Relaxed point defects in HfTa2N (P4/nmm)

Each is one defect in a periodic cell, named by the atoms that it adds and removes. Nearby atoms may have rearranged, and its site needn't be the most stable one. Unless it was free, the lattice is the bulk crystal's, which may come from another functional.

One interstitial Br atom (BrHf16N16Ta32), relaxed in r2SCAN with the lattice free:
65
Lattice="-6.5878 -6.6242 0.0013 -6.5878 6.6242 -0.0013 6.5878 0.0022 -11.2847" pbc="T T T"
N -0.811 -4.131 -10.17
N -4.087 -0.794 -10.184
N -0.796 -0.791 -10.246
N 2.467 -0.791 -10.246
N -4.105 2.493 -10.171
N -0.831 2.546 -10.178
N 2.502 2.546 -10.178
N -0.829 5.83 -10.186
Hf 0.836 -2.371 -10.055
Hf -5.752 0.845 -10.096
Hf -2.375 0.835 -10.129
Hf 4.046 0.835 -10.129
Hf 0.836 4.137 -10.125
Hf -2.493 4.198 -10.05
Hf -2.424 -2.426 -10.049
Hf 0.836 0.835 -9.641
Ta -4.08 -4.091 -7.994
Ta -0.814 -4.123 -8.048
Ta -7.392 -0.791 -8.035
Ta -4.112 -0.791 -8.035
Ta -0.82 -0.818 -7.972
Ta 2.491 -0.818 -7.972
Ta -4.102 2.501 -8.049
Ta -0.836 2.533 -7.995
Ta -2.454 -5.778 -6.46
Ta -5.752 -2.458 -6.47
Ta -2.458 -2.445 -6.46
Ta 0.836 -2.446 -6.466
Ta -2.462 0.846 -6.461
Ta -5.752 0.867 -6.469
Ta -2.458 4.179 -6.462
Ta 0.836 0.837 -6.428
Ta -4.089 -4.148 -4.869
Ta -0.828 2.477 -4.87
Ta -7.453 2.564 -4.897
Ta -4.051 2.564 -4.897
Ta -0.809 -0.791 -4.781
Ta -4.107 5.833 -4.783
Ta -7.342 -0.811 -4.725
Ta -4.162 -0.811 -4.725
Ta -2.467 -2.447 -3.251
Ta -5.752 1.238 -3.337
Ta -2.449 4.178 -3.253
Ta -5.752 -2.783 -3.151
N -5.752 -0.789 -3.195
Ta -9.063 0.863 -3.197
Ta -2.442 0.863 -3.197
Ta 0.836 0.867 -3.167
Ta -5.752 4.159 -3.152
Hf -7.447 -0.993 -1.33
Hf -4.057 -0.993 -1.33
Hf -7.587 2.689 -1.176
Hf -3.917 2.689 -1.176
Hf -10.685 -0.768 -1.069
Hf -0.819 -0.768 -1.069
N -5.752 -5.808 -0.998
Hf -7.374 -4.139 -1.05
Hf -4.13 -4.139 -1.05
N -5.752 -2.518 -0.95
N -8.996 -2.434 -0.999
N -2.508 -2.434 -0.999
N -9.034 0.851 -1.045
N -2.471 0.851 -1.045
N -5.752 4.226 -1.019
Br -5.752 0.906 -0.838
